Relaxed point defects in Ca3Ta2O8 (I41/a)

Each is one defect in a periodic cell, named by the atoms that it adds and removes. Nearby atoms may have rearranged, and its site needn't be the most stable one. Unless it was free, the lattice is the bulk crystal's, which may come from another functional.

One O vacancy (Ca12O31Ta8, charge +2), loosely relaxed in r2SCAN:
51
Lattice="5.8342 -5.8342 5.0184 5.8342 5.8342 5.0184 -5.8342 -5.8342 5.0184" pbc="T T T"
O 0.432 -0.775 2.598
Ca 0.007 -2.986 3.818
Ca 1.473 0.572 4.024
O 2.158 -3.362 5.047
O -2.156 -2.498 5.016
O 5.338 1.182 4.969
O -3.331 -5.193 5.213
O 5.366 -4.666 5.196
O 3.389 -0.706 5.257
O -0.618 -4.647 5.533
O 0.694 -1.275 5.577
Ca 1.548 -5.173 6.211
Ta -2.25 -3.979 6.211
Ta 4.88 -6.473 6.337
Ta 2.304 -1.94 6.3
Ta 6.597 0.608 6.331
Ca 5.904 -2.872 6.374
Ca 3.321 1.529 6.506
Ca -3.516 -7.397 6.584
O 4.127 3.591 6.929
O 7.472 2.095 7.111
O 3.638 -5.388 7.398
O 7.724 -3.531 7.401
O 0.438 -6.661 7.457
O 4.081 -2.442 7.495
O -1.731 -2.369 7.638
O 5.175 0.844 7.575
O 1.811 -3.393 7.69
O 7.263 -0.826 7.652
O -2.08 -5.302 7.789
O 2.125 -0.477 7.774
O 1.564 -9.429 8.139
O -1.69 -8.092 8.114
Ca 2.342 -7.294 8.566
Ta 8.336 -2.034 8.636
Ca 9.306 1.466 8.646
Ta -0.946 -6.505 8.779
Ca 0.046 -2.921 8.8
Ta 0.875 0.624 8.831
Ta 3.551 -3.88 8.862
Ca 4.176 -0.563 8.972
O 5.181 -4.565 9.515
O 9.094 -0.667 9.796
O 2.467 -5.114 9.975
O 0.423 -1.151 9.975
O 0.461 -6.954 10.137
O 7.715 -3.128 10.054
O 3.727 -2.451 10.141
Ca 4.471 -6.364 10.919
Ca 5.718 -3.021 11.468
O 5.306 -5.133 12.56

One O vacancy (Ca12O31Ta8, charge +1, atomic moments summing to 0.5 μB), loosely relaxed in r2SCAN:
51
Lattice="5.8342 -5.8342 5.0184 5.8342 5.8342 5.0184 -5.8342 -5.8342 5.0184" pbc="T T T"
O 0.421 -0.724 2.596
Ca -0.02 -2.963 3.802
Ca 1.452 0.591 4.053
O 2.136 -3.355 5.016
O -2.188 -2.518 4.975
O 5.329 1.118 4.964
O -3.367 -5.173 5.23
O 5.339 -4.687 5.19
O 3.326 -0.699 5.248
O -0.643 -4.629 5.554
O 0.616 -1.298 5.603
Ca 1.524 -5.163 6.208
Ta -2.265 -3.944 6.241
Ta 4.864 -6.479 6.337
Ta 2.238 -1.94 6.288
Ta 6.734 0.618 6.314
Ca 5.874 -2.912 6.374
Ca 3.43 1.458 6.511
Ca -3.497 -7.304 6.607
O 7.395 2.238 7.023
O 4.188 3.552 6.971
O 3.632 -5.384 7.403
O 7.689 -3.49 7.434
O 7.98 -0.502 7.364
O 0.418 -6.642 7.468
O 4.056 -2.442 7.487
O -1.73 -2.438 7.596
O 5.323 0.676 7.601
O 1.773 -3.365 7.673
O -2.15 -5.389 7.758
O 2.134 -0.458 7.77
O 1.544 -9.422 8.146
O -1.669 -8.135 8.154
Ca 2.324 -7.303 8.545
Ca 9.228 1.397 8.584
Ta 8.313 -2.037 8.729
Ta -0.954 -6.521 8.805
Ta 3.559 -3.853 8.843
Ca 0.01 -2.953 8.837
Ta 0.868 0.63 8.829
Ca 4.173 -0.571 9.009
O 5.157 -4.556 9.545
O 2.421 -5.078 9.872
O 9.013 -0.653 9.912
O 0.396 -1.153 9.969
O 7.797 -3.215 10.132
O 0.459 -6.999 10.155
O 3.692 -2.448 10.154
Ca 4.328 -6.402 11.006
Ca 5.732 -3.03 11.457
O 5.301 -5.138 12.557

One Ca vacancy (Ca11O32Ta8, charge -2), loosely relaxed in r2SCAN:
51
Lattice="5.8342 -5.8342 5.0184 5.8342 5.8342 5.0184 -5.8342 -5.8342 5.0184" pbc="T T T"
O 0.468 -0.749 2.551
Ca 0.002 -2.92 3.762
Ca 1.503 0.602 3.955
O 5.337 1.153 4.924
O 2.168 -3.386 4.968
O -2.171 -2.454 4.972
O 5.376 -4.71 5.135
O -3.324 -5.139 5.205
O 3.328 -0.704 5.204
O -0.639 -4.498 5.605
O 0.646 -1.338 5.6
Ca 1.469 -5.294 6.016
Ta 4.905 -6.457 6.256
Ta -2.296 -3.852 6.286
Ta 2.299 -1.988 6.283
Ta 6.768 0.615 6.258
Ca -3.458 -7.288 6.523
Ca 3.463 1.444 6.524
O 7.412 2.273 6.936
O 4.258 3.555 6.935
O 3.62 -5.427 7.335
O 8.056 -0.414 7.331
O 7.629 -3.385 7.403
O 4.044 -2.457 7.403
O 0.445 -6.6 7.487
O 1.761 -3.419 7.616
O -1.755 -2.422 7.618
O 5.371 0.743 7.571
O -2.15 -5.384 7.742
O 2.156 -0.454 7.738
O -1.633 -8.123 8.069
Ca 2.312 -7.251 8.588
Ca 9.368 1.411 8.595
Ta 3.628 -3.851 8.713
Ta 8.046 -1.991 8.712
Ta -0.928 -6.546 8.845
Ca 0.002 -2.924 8.78
Ta 0.935 0.705 8.845
Ca 4.333 -0.613 8.97
O 5.204 -4.554 9.49
O 6.469 -1.288 9.486
O 2.466 -5.07 9.819
O 9.204 -0.766 9.819
O 0.499 -1.163 9.941
O 7.999 -3.365 10.069
O 3.682 -2.477 10.072
O 0.466 -6.963 10.151
Ca 4.37 -6.379 11.035
Ca 5.833 -2.922 11.29
O 5.394 -5.078 12.506
O 7.471 -3.551 13.088

One Ca vacancy (Ca11O32Ta8, charge -1, atomic moments summing to 0.9 μB), loosely relaxed in r2SCAN:
51
Lattice="5.8342 -5.8342 5.0184 5.8342 5.8342 5.0184 -5.8342 -5.8342 5.0184" pbc="T T T"
O 0.466 -0.753 2.554
Ca 0.003 -2.917 3.761
Ca 1.498 0.6 3.955
O 5.362 1.128 4.918
O 2.163 -3.381 4.965
O -2.166 -2.455 4.965
O 5.382 -4.71 5.143
O -3.321 -5.139 5.2
O 3.328 -0.702 5.201
O -0.628 -4.5 5.609
O 0.636 -1.335 5.6
Ca 1.479 -5.286 6.024
Ta 4.902 -6.466 6.271
Ta -2.283 -3.857 6.26
Ta 2.285 -1.98 6.266
Ta 6.781 0.634 6.284
Ca -3.468 -7.28 6.509
Ca 3.468 1.438 6.522
O 7.419 2.284 6.94
O 4.258 3.547 6.93
O 3.619 -5.429 7.339
O 8.056 -0.415 7.337
O 7.629 -3.378 7.398
O 4.045 -2.461 7.4
O 0.441 -6.59 7.498
O 1.776 -3.4 7.623
O -1.774 -2.441 7.623
O 5.375 0.749 7.575
O -2.163 -5.385 7.738
O 2.161 -0.452 7.735
O -1.633 -8.127 8.06
Ca 2.317 -7.257 8.58
Ca 9.37 1.412 8.601
Ta 3.623 -3.87 8.729
Ta 8.052 -1.971 8.734
Ta -0.959 -6.54 8.822
Ca -0.001 -2.926 8.781
Ta 0.946 0.7 8.832
Ca 4.335 -0.613 8.969
O 5.207 -4.554 9.495
O 6.465 -1.289 9.497
O 2.467 -5.081 9.823
O 9.202 -0.758 9.821
O 0.486 -1.152 9.934
O 8.005 -3.365 10.061
O 3.678 -2.481 10.066
O 0.46 -6.964 10.156
Ca 4.364 -6.385 11.042
Ca 5.835 -2.927 11.289
O 5.394 -5.083 12.512
O 7.468 -3.549 13.081

One Ta vacancy (Ca12O32Ta7, charge -5), loosely relaxed in r2SCAN:
51
Lattice="5.8342 -5.8342 5.0184 5.8342 5.8342 5.0184 -5.8342 -5.8342 5.0184" pbc="T T T"
O -1.635 -2.27 2.196
O 0.528 -0.731 2.578
Ca 0.08 -2.89 3.789
Ca 1.568 0.545 4.021
O 2.207 -3.348 4.936
O -2.364 -2.498 5.007
O 5.445 1.217 4.954
O 3.335 -0.691 5.126
O -3.008 -5.335 5.344
O 5.072 -4.917 5.326
O 0.641 -1.315 5.589
O -0.462 -4.245 5.74
Ca 6.06 -3.155 5.852
Ca 1.611 -5.24 5.986
Ta 4.948 -6.583 6.26
Ta -2.232 -3.902 6.263
Ta 2.316 -1.88 6.296
Ta 6.76 0.719 6.324
Ca -3.531 -7.34 6.389
Ca 3.096 1.597 6.954
O 7.489 2.27 7.088
O 4.272 -2.639 7.245
O 7.914 -0.486 7.342
O 3.503 -5.522 7.409
O 7.582 -3.429 7.382
O 0.453 -6.229 7.564
O 1.86 -3.35 7.597
O -1.84 -2.338 7.641
O 2.457 -0.552 7.63
O 5.347 0.827 7.626
O 1.457 -9.022 7.886
O -2.096 -5.139 7.906
O -1.611 -7.962 8.032
Ca 2.313 -7.201 8.516
Ca -0.026 -3.001 8.585
Ca 9.458 1.408 8.592
Ta 3.637 -3.936 8.654
Ta -0.932 -6.387 8.823
Ta 8.063 -2.013 8.776
Ca 4.322 -0.684 8.898
O 5.272 -4.542 9.291
O 6.457 -1.309 9.51
O 2.476 -5.059 9.884
O 9.121 -0.857 9.899
O 8.08 -3.433 10.036
O 3.629 -2.51 9.96
O 0.4 -6.929 10.206
O 0.353 -1.629 10.163
Ca 4.3 -6.385 11.004
Ca 5.763 -2.976 11.359
O 4.987 -4.821 12.113

One Ta vacancy (Ca12O32Ta7, charge -4, atomic moments summing to 0.9 μB), loosely relaxed in r2SCAN:
51
Lattice="5.8342 -5.8342 5.0184 5.8342 5.8342 5.0184 -5.8342 -5.8342 5.0184" pbc="T T T"
O -1.726 -2.293 2.18
O 0.479 -0.752 2.594
Ca 0.065 -2.885 3.795
Ca 1.553 0.55 4.003
O 2.233 -3.346 4.931
O -2.331 -2.437 5.024
O 5.442 1.187 4.96
O 3.333 -0.688 5.119
O -3.004 -5.309 5.347
O 5.055 -4.913 5.356
O 0.635 -1.318 5.592
O -0.456 -4.215 5.76
Ca 1.601 -5.226 5.991
Ca 5.993 -3.138 5.959
Ta 4.905 -6.592 6.266
Ta -2.23 -3.876 6.265
Ta 2.302 -1.883 6.298
Ta 6.774 0.713 6.328
Ca -3.573 -7.322 6.374
Ca 3.217 1.497 6.789
O 7.487 2.271 7.075
O 4.247 -2.63 7.288
O 7.971 -0.45 7.342
O 3.476 -5.533 7.441
O 7.602 -3.42 7.38
O 0.454 -6.347 7.514
O 1.85 -3.351 7.604
O 2.466 -0.536 7.609
O 5.356 0.808 7.622
O -1.833 -2.303 7.654
O -2.062 -5.118 7.905
O -1.628 -7.974 8.017
Ca 2.297 -7.233 8.525
Ca -0.041 -3.021 8.593
Ca 9.497 1.454 8.592
Ta 3.619 -3.943 8.671
Ta -0.936 -6.406 8.807
Ta 8.073 -1.99 8.764
Ca 4.295 -0.679 8.903
O 5.257 -4.538 9.332
O 6.445 -1.297 9.465
O 2.486 -5.081 9.902
O 9.102 -0.836 9.91
O 8.044 -3.41 10.031
O 3.622 -2.517 9.988
O 0.418 -6.965 10.169
O 0.309 -1.634 10.172
Ca 4.349 -6.343 11.063
Ca 5.751 -2.873 11.229
O 5.247 -4.77 12.192
O 7.246 -3.351 12.871

One interstitial O atom (Ca12O33Ta8, charge -2), loosely relaxed in r2SCAN:
53
Lattice="5.8342 -5.8342 5.0184 5.8342 5.8342 5.0184 -5.8342 -5.8342 5.0184" pbc="T T T"
O -1.545 -2.194 1.98
O 0.625 -1.02 2.615
Ca 0.052 -2.954 3.702
Ca 1.305 0.656 3.893
O 2.209 -3.402 4.926
O 5.404 1.167 4.853
O 5.342 -4.623 4.998
O -2.187 -2.456 4.963
O -3.342 -5.066 5.214
O 3.404 -0.743 5.205
O -0.625 -4.544 5.511
O 0.639 -1.372 5.588
Ca 1.466 -5.299 5.974
Ca 5.886 -2.915 6.243
Ta 2.28 -2.007 6.244
Ta 6.857 0.637 6.181
Ta -2.209 -3.842 6.256
Ta 4.992 -6.304 6.45
Ca -3.384 -7.312 6.465
Ca 3.534 1.486 6.484
O 7.506 2.246 6.886
O 3.27 -5.595 7.305
O 8.08 -0.445 7.298
O 0.403 -6.596 7.432
O 7.729 -3.279 7.364
O 4.067 -2.41 7.352
O 5.377 -4.636 7.528
O 5.429 0.707 7.49
O 1.804 -3.377 7.595
O -1.642 -2.477 7.637
O -2.187 -5.389 7.701
O 2.197 -0.463 7.722
O -1.617 -8.123 8.049
Ca 2.325 -7.276 8.499
Ca 9.359 1.39 8.508
Ta 3.781 -4.001 8.635
Ta -0.971 -6.48 8.756
Ta 8.196 -1.939 8.787
Ta 0.965 0.652 8.771
Ca 0.127 -2.82 8.858
Ca 4.363 -0.604 8.945
O 6.534 -1.304 9.436
O 2.51 -5.129 9.774
O 9.3 -0.731 9.814
O 5.126 -4.598 9.905
O 3.685 -2.496 9.926
O 8.057 -3.386 10.029
O 0.514 -1.04 10.027
O 0.487 -6.964 10.078
Ca 4.36 -6.423 11.044
Ca 5.817 -2.926 11.303
O 5.405 -5.192 12.524
O 7.459 -3.568 13.039

One interstitial O atom (Ca12O33Ta8, charge -1, atomic moments summing to 0.9 μB), loosely relaxed in r2SCAN:
53
Lattice="5.8342 -5.8342 5.0184 5.8342 5.8342 5.0184 -5.8342 -5.8342 5.0184" pbc="T T T"
O -1.533 -2.203 1.968
O 0.623 -0.974 2.613
Ca 0.053 -2.947 3.709
Ca 1.507 0.59 3.922
O 2.187 -3.39 4.944
O -2.18 -2.463 4.946
O 5.396 1.153 4.863
O 5.357 -4.619 5.078
O -3.346 -5.075 5.204
O 3.342 -0.703 5.173
O -0.628 -4.561 5.497
O 0.626 -1.351 5.586
Ca 1.458 -5.324 5.94
Ta -2.209 -3.851 6.239
Ta 2.266 -1.976 6.229
Ta 6.842 0.643 6.195
Ca 5.922 -2.883 6.292
Ca -3.391 -7.325 6.453
Ta 4.99 -6.337 6.452
Ca 3.531 1.48 6.511
O 7.499 2.247 6.905
O 3.282 -5.582 7.264
O 4.044 -2.383 7.319
O 8.063 -0.464 7.287
O 0.411 -6.61 7.418
O 7.75 -3.328 7.386
O 5.423 0.701 7.503
O 1.81 -3.372 7.627
O -1.646 -2.469 7.611
O -2.171 -5.4 7.687
O 5.357 -4.587 7.666
O 2.173 -0.461 7.734
O -1.619 -8.124 8.056
Ca 2.329 -7.263 8.499
Ca 9.356 1.404 8.533
Ta 3.649 -3.935 8.577
Ta -0.953 -6.492 8.745
Ta 8.204 -1.951 8.782
Ta 0.952 0.662 8.779
Ca 0.089 -2.83 8.861
Ca 4.369 -0.592 8.968
O 6.535 -1.318 9.428
O 5.159 -4.668 9.744
O 2.504 -5.106 9.774
O 9.314 -0.746 9.798
O 3.72 -2.538 9.94
O 0.496 -1.048 10.021
O 0.483 -6.971 10.075
O 8.058 -3.381 10.052
Ca 4.345 -6.446 11.057
Ca 5.864 -2.917 11.289
O 5.395 -5.131 12.498
O 7.457 -3.563 13.058

One interstitial Ca atom (Ca13O32Ta8, charge +2), loosely relaxed in r2SCAN:
53
Lattice="5.8342 -5.8342 5.0184 5.8342 5.8342 5.0184 -5.8342 -5.8342 5.0184" pbc="T T T"
O -1.665 -2.257 1.973
O 0.528 -0.786 2.444
Ca 2.335 -1.869 3.568
Ca -0.335 -3.009 3.755
Ca 1.375 0.801 3.819
O -2.237 -2.483 4.971
O 5.378 1.192 4.95
O 5.406 -4.716 5.096
O 2.501 -3.393 5.13
O -3.39 -5.091 5.191
O 3.503 -0.805 5.305
O 0.798 -1.417 5.454
O -0.666 -4.483 5.644
Ca 1.513 -5.231 5.979
Ca 5.724 -2.827 6.097
Ta 4.842 -6.495 6.255
Ta -2.327 -3.862 6.286
Ta 6.842 0.727 6.322
Ta 2.357 -1.957 6.469
Ca 3.471 1.407 6.452
O 7.518 2.368 7.075
O 3.71 -5.356 7.35
O 7.495 -3.299 7.367
O 8.054 -0.363 7.362
O 0.508 -6.451 7.492
O 4.13 -2.418 7.518
O -1.854 -2.435 7.599
O 5.392 0.816 7.578
O 1.825 -3.363 7.725
O -2.261 -5.46 7.78
O 2.23 -0.425 7.774
O 1.605 -9.332 8.07
O -1.336 -8.149 8.333
Ca 2.376 -7.201 8.523
Ca 9.433 1.244 8.578
Ca -0.084 -2.967 8.668
Ta 0.939 0.729 8.735
Ta -0.797 -6.377 8.83
Ta 3.635 -3.856 8.843
Ta 8.065 -1.932 8.76
Ca 4.437 -0.538 9.044
O 6.506 -1.222 9.519
O 5.189 -4.609 9.559
O 0.319 -1.171 9.789
O 9.193 -0.724 9.848
O 2.474 -4.992 9.888
O 8.018 -3.342 10.033
O 3.804 -2.453 10.137
O 0.61 -6.85 10.175
Ca 4.449 -6.427 10.981
Ca 2.116 -1.387 10.962
Ca 5.86 -2.874 11.332
O 5.424 -5.11 12.433

One interstitial Ca atom (Ca13O32Ta8, charge +3, atomic moments summing to 0.8 μB), loosely relaxed in r2SCAN:
53
Lattice="5.8342 -5.8342 5.0184 5.8342 5.8342 5.0184 -5.8342 -5.8342 5.0184" pbc="T T T"
O -1.692 -2.246 1.958
O 0.523 -0.798 2.436
Ca 2.334 -1.779 3.579
Ca -0.357 -3.025 3.715
Ca 1.364 0.879 3.708
O 5.394 1.224 4.932
O -2.248 -2.497 4.953
O 5.362 -4.697 5.1
O 2.342 -3.32 5.135
O -3.415 -5.11 5.199
O 3.513 -0.787 5.339
O 0.845 -1.662 5.473
O -0.684 -4.509 5.623
Ca 1.49 -5.248 5.977
Ca 5.801 -2.802 6.037
Ta 4.835 -6.493 6.246
Ta -2.334 -3.867 6.269
Ta 6.825 0.745 6.321
Ca 3.469 1.429 6.417
Ta 2.538 -1.934 6.613
O 7.521 2.372 7.098
O 3.717 -5.345 7.346
O 7.509 -3.258 7.338
O 8.051 -0.349 7.356
O 0.497 -6.47 7.471
O 4.219 -2.445 7.503
O -1.854 -2.436 7.579
O 5.372 0.802 7.561
O -2.267 -5.456 7.792
O 1.902 -3.357 7.793
O 2.206 -0.43 7.766
O 1.561 -9.339 8.095
O -1.346 -8.141 8.388
Ca 2.376 -7.216 8.493
Ca -0.067 -2.95 8.619
Ca 9.394 1.295 8.558
Ta -0.784 -6.359 8.816
Ta 8.076 -1.901 8.76
Ta 0.89 0.729 8.765
Ta 3.673 -3.918 8.878
Ca 4.473 -0.499 9.111
O 6.523 -1.199 9.529
O 5.212 -4.693 9.607
O 0.305 -1.162 9.782
O 9.187 -0.688 9.837
O 2.522 -5.022 9.922
O 8.002 -3.334 10.01
O 3.847 -2.468 10.116
O 0.625 -6.805 10.155
Ca 2.113 -1.446 10.933
Ca 4.307 -6.445 11.034
Ca 5.877 -2.897 11.329
O 5.393 -5.153 12.448

One interstitial Ca atom (Ca13O32Ta8, charge +1, atomic moments summing to 0.8 μB), loosely relaxed in r2SCAN:
53
Lattice="5.8342 -5.8342 5.0184 5.8342 5.8342 5.0184 -5.8342 -5.8342 5.0184" pbc="T T T"
O -1.672 -2.252 1.967
O 0.529 -0.779 2.436
Ca 2.312 -1.873 3.606
Ca -0.34 -3.019 3.742
Ca 1.384 0.812 3.803
O 5.364 1.201 4.937
O -2.238 -2.472 4.966
O 5.407 -4.713 5.104
O 2.51 -3.42 5.146
O -3.396 -5.108 5.201
O 3.506 -0.807 5.3
O 0.803 -1.425 5.405
O -0.673 -4.482 5.618
Ca 1.5 -5.24 5.979
Ca 5.694 -2.805 6.089
Ta 4.84 -6.488 6.246
Ta -2.335 -3.863 6.286
Ta 6.823 0.739 6.302
Ca 3.461 1.41 6.442
Ta 2.362 -1.977 6.491
O 7.513 2.363 7.144
O 7.488 -3.287 7.341
O 3.727 -5.356 7.359
O 8.043 -0.37 7.368
O 0.506 -6.469 7.486
O -1.849 -2.434 7.593
O 4.143 -2.411 7.555
O 5.357 0.819 7.571
O -2.247 -5.417 7.76
O 1.845 -3.405 7.753
O 2.231 -0.415 7.78
O 1.604 -9.328 8.069
O -1.358 -8.151 8.3
Ca 2.372 -7.194 8.526
Ca 9.417 1.259 8.559
Ca -0.073 -2.969 8.651
Ta 8.07 -1.911 8.737
Ta 0.948 0.729 8.741
Ta -0.816 -6.376 8.837
Ta 3.641 -3.859 8.857
Ca 4.444 -0.531 9.053
O 6.51 -1.218 9.534
O 5.215 -4.596 9.569
O 0.324 -1.176 9.789
O 9.198 -0.721 9.845
O 2.519 -5.025 9.913
O 8.018 -3.343 10.014
O 0.609 -6.841 10.163
O 3.812 -2.451 10.157
Ca 4.48 -6.433 10.97
Ca 2.112 -1.422 10.977
Ca 5.867 -2.865 11.333
O 5.424 -5.115 12.443

One interstitial Ta atom (Ca12O32Ta9, charge +5), loosely relaxed in r2SCAN:
53
Lattice="5.8342 -5.8342 5.0184 5.8342 5.8342 5.0184 -5.8342 -5.8342 5.0184" pbc="T T T"
O 0.394 -0.689 2.57
Ca 0.07 -3 3.777
Ca 1.513 0.611 4.028
O 2.351 -3.476 4.946
O 5.428 1.35 4.859
Ta 4.547 2.973 4.885
O 2.605 2.457 5.016
O 5.406 -4.8 5.231
O -2.299 -2.396 5.213
O 3.447 -0.6 5.247
O -3.433 -5.147 5.266
O 0.808 -1.379 5.5
O -0.691 -4.482 5.577
Ca 1.431 -5.213 6.131
Ta 2.538 -2.062 6.114
Ca 5.886 -2.858 6.191
Ta -2.327 -3.941 6.309
Ta 6.807 0.661 6.289
Ta 4.832 -6.262 6.408
Ca -3.532 -7.33 6.595
Ca 3.289 1.204 6.805
O 4.351 3.442 6.785
O 7.461 2.229 7.074
O 8.034 -0.481 7.328
O 0.409 -6.633 7.447
O 3.484 -5.493 7.435
O 4.117 -2.425 7.37
O 7.561 -3.342 7.484
O 5.363 0.69 7.525
O 1.812 -3.329 7.579
Ca 0.175 -1.881 7.567
O -2.282 -5.472 7.713
O 2.131 -0.503 7.829
O -1.749 -2.741 7.995
O -1.598 -8.183 8.14
Ca 9.311 1.305 8.438
Ca 2.229 -7.239 8.649
Ta -0.986 -6.529 8.706
Ta 7.916 -1.868 8.698
Ta 3.465 -3.731 8.802
Ta 0.964 0.677 8.82
Ca 4.365 -0.535 9.116
O 5.162 -4.407 9.392
O 6.403 -1.405 9.599
O 9.208 -0.852 9.842
O 2.478 -5.051 9.878
O 0.121 -1.515 9.852
O 0.414 -6.844 10.118
O 3.597 -2.401 10.103
Ca 4.418 -6.162 10.648
Ca 5.716 -2.86 11.325
O 5.38 -5.405 12.566
O 7.358 -3.575 13.089

One interstitial Ta atom (Ca12O32Ta9, charge +4, atomic moments summing to 0.8 μB), loosely relaxed in r2SCAN:
53
Lattice="5.8342 -5.8342 5.0184 5.8342 5.8342 5.0184 -5.8342 -5.8342 5.0184" pbc="T T T"
O 0.438 -0.781 2.615
Ca 0.066 -2.984 3.791
Ca 1.525 0.606 4.017
O 2.355 -3.433 4.938
O 5.459 1.473 4.867
O 2.538 2.471 5.019
Ta 4.466 3.083 4.975
O 5.389 -4.792 5.234
O -2.316 -2.404 5.194
O 3.448 -0.59 5.232
O -3.409 -5.158 5.255
O -0.671 -4.465 5.602
O 0.781 -1.393 5.568
Ca 1.479 -5.206 6.114
Ca 5.866 -2.84 6.117
Ta 2.532 -2.031 6.134
Ta 6.778 0.719 6.25
Ta -2.318 -3.931 6.314
Ta 4.89 -6.356 6.415
Ca -3.516 -7.335 6.55
Ca 3.258 1.251 6.833
O 4.216 3.428 6.967
O 7.47 2.246 7.079
O 8.009 -0.465 7.297
O 0.419 -6.616 7.42
O 3.519 -5.481 7.415
O 7.51 -3.357 7.443
O 4.139 -2.416 7.369
O 5.358 0.695 7.513
O 1.854 -3.361 7.572
O -2.293 -5.484 7.697
Ca 0.185 -1.984 7.666
O 2.139 -0.519 7.823
O -1.81 -2.743 7.979
O -1.562 -8.18 8.14
Ca 9.317 1.306 8.447
Ca 2.269 -7.252 8.592
Ta 7.892 -1.869 8.627
Ta -0.976 -6.511 8.683
Ta 3.507 -3.779 8.775
Ta 0.935 0.632 8.851
Ca 4.358 -0.556 9.084
O 5.193 -4.45 9.412
O 6.396 -1.4 9.566
O 9.188 -0.859 9.798
O 2.499 -5.052 9.872
O 0.211 -1.43 9.868
O 0.411 -6.795 10.091
O 3.638 -2.433 10.088
Ca 4.417 -6.196 10.687
Ca 5.746 -2.863 11.298
O 5.365 -5.462 12.591
O 7.301 -3.593 13.124

O in place of one Ca atom (Ca11O33Ta8, charge +2), loosely relaxed in r2SCAN:
52
Lattice="5.8342 -5.8342 5.0184 5.8342 5.8342 5.0184 -5.8342 -5.8342 5.0184" pbc="T T T"
O 0.406 -0.779 2.579
Ca -0.075 -2.922 3.772
Ca 1.447 0.654 3.916
O 2.079 -3.362 4.905
O 5.395 1.142 4.862
O -2.166 -2.432 5.031
O -3.359 -5.096 5.238
O 3.317 -0.712 5.194
O 5.372 -4.259 5.463
O 0.572 -1.298 5.613
O -0.642 -4.48 5.669
Ca 1.502 -5.273 6.043
Ta 2.193 -1.942 6.13
O 5.624 -3.157 6.241
Ta -2.289 -3.816 6.328
Ta 6.681 0.595 6.312
Ta 4.784 -6.566 6.368
Ca 3.469 1.39 6.444
Ca -3.503 -7.268 6.516
O 7.366 2.267 6.875
O 4.586 -2.847 7.037
O 4.217 3.473 6.961
O 3.554 -5.497 7.42
O 7.568 -3.321 7.412
O 8.016 -0.412 7.355
O 0.447 -6.559 7.51
O 2.026 -3.238 7.628
O 5.315 0.729 7.594
O -2.242 -5.391 7.741
O -1.775 -2.475 7.73
O 2.287 -0.457 7.719
O -1.66 -8.104 7.988
Ca 9.188 1.484 8.427
Ca 2.259 -7.32 8.65
Ta 1.124 0.632 8.742
Ta -0.984 -6.514 8.754
Ca 0.117 -2.854 8.81
Ta 8.065 -1.904 8.799
Ta 3.559 -4.028 8.874
Ca 4.412 -0.432 9.208
O 5.179 -4.566 9.639
O 6.478 -1.248 9.57
O 2.481 -5.168 9.889
O 3.569 -2.418 9.87
O 0.326 -0.91 9.937
O 9.186 -0.633 9.861
O 8.007 -3.343 10.049
O 0.375 -6.991 10.169
Ca 4.323 -6.397 11.167
Ca 5.884 -2.903 11.313
O 5.36 -5.124 12.739
O 7.51 -3.582 13.005

O in place of one Ca atom (Ca11O33Ta8, charge +4), loosely relaxed in r2SCAN:
52
Lattice="5.8342 -5.8342 5.0184 5.8342 5.8342 5.0184 -5.8342 -5.8342 5.0184" pbc="T T T"
O 0.409 -0.78 2.569
Ca -0.051 -2.872 3.794
Ca 1.401 0.626 3.929
O 2.08 -3.382 4.942
O 5.524 0.843 4.872
O -2.219 -2.369 5.016
O 3.297 -0.743 5.119
O -3.345 -5.094 5.19
O 5.949 -0.591 5.159
O 5.483 -4.293 5.551
O 0.563 -1.303 5.612
O -0.663 -4.445 5.676
Ca 1.456 -5.275 6.072
Ta 2.175 -1.944 6.135
Ta -2.32 -3.78 6.242
O 5.678 -3.13 6.255
Ca -3.578 -7.227 6.379
Ta 4.798 -6.57 6.373
Ta 6.895 0.704 6.538
Ca 3.473 1.349 6.508
O 4.247 3.449 6.929
O 7.438 2.379 7.002
O 4.691 -2.84 7.093
O 3.536 -5.514 7.422
O 7.511 -3.266 7.352
O 0.37 -6.63 7.516
O 8.137 -0.36 7.457
O -2.362 -5.438 7.638
O 2.008 -3.242 7.632
O 5.389 0.804 7.64
O 2.335 -0.458 7.687
O -1.769 -8.187 7.83
O -1.832 -2.576 7.77
Ca 2.296 -7.301 8.534
Ta -1.212 -6.6 8.547
Ca 9.316 1.448 8.608
Ta 1.145 0.608 8.709
Ca 0.102 -2.925 8.81
Ta 3.544 -4.033 8.874
Ta 8.092 -1.938 8.883
Ca 4.445 -0.447 9.182
O 5.159 -4.588 9.636
O 6.49 -1.286 9.584
O 3.572 -2.414 9.824
O 2.454 -5.137 9.939
O 0.317 -0.943 9.899
O 9.178 -0.654 9.898
O 8.053 -3.406 10.05
Ca 4.347 -6.357 11.151
Ca 5.865 -2.966 11.29
O 5.383 -5.119 12.72
O 7.516 -3.585 13.009
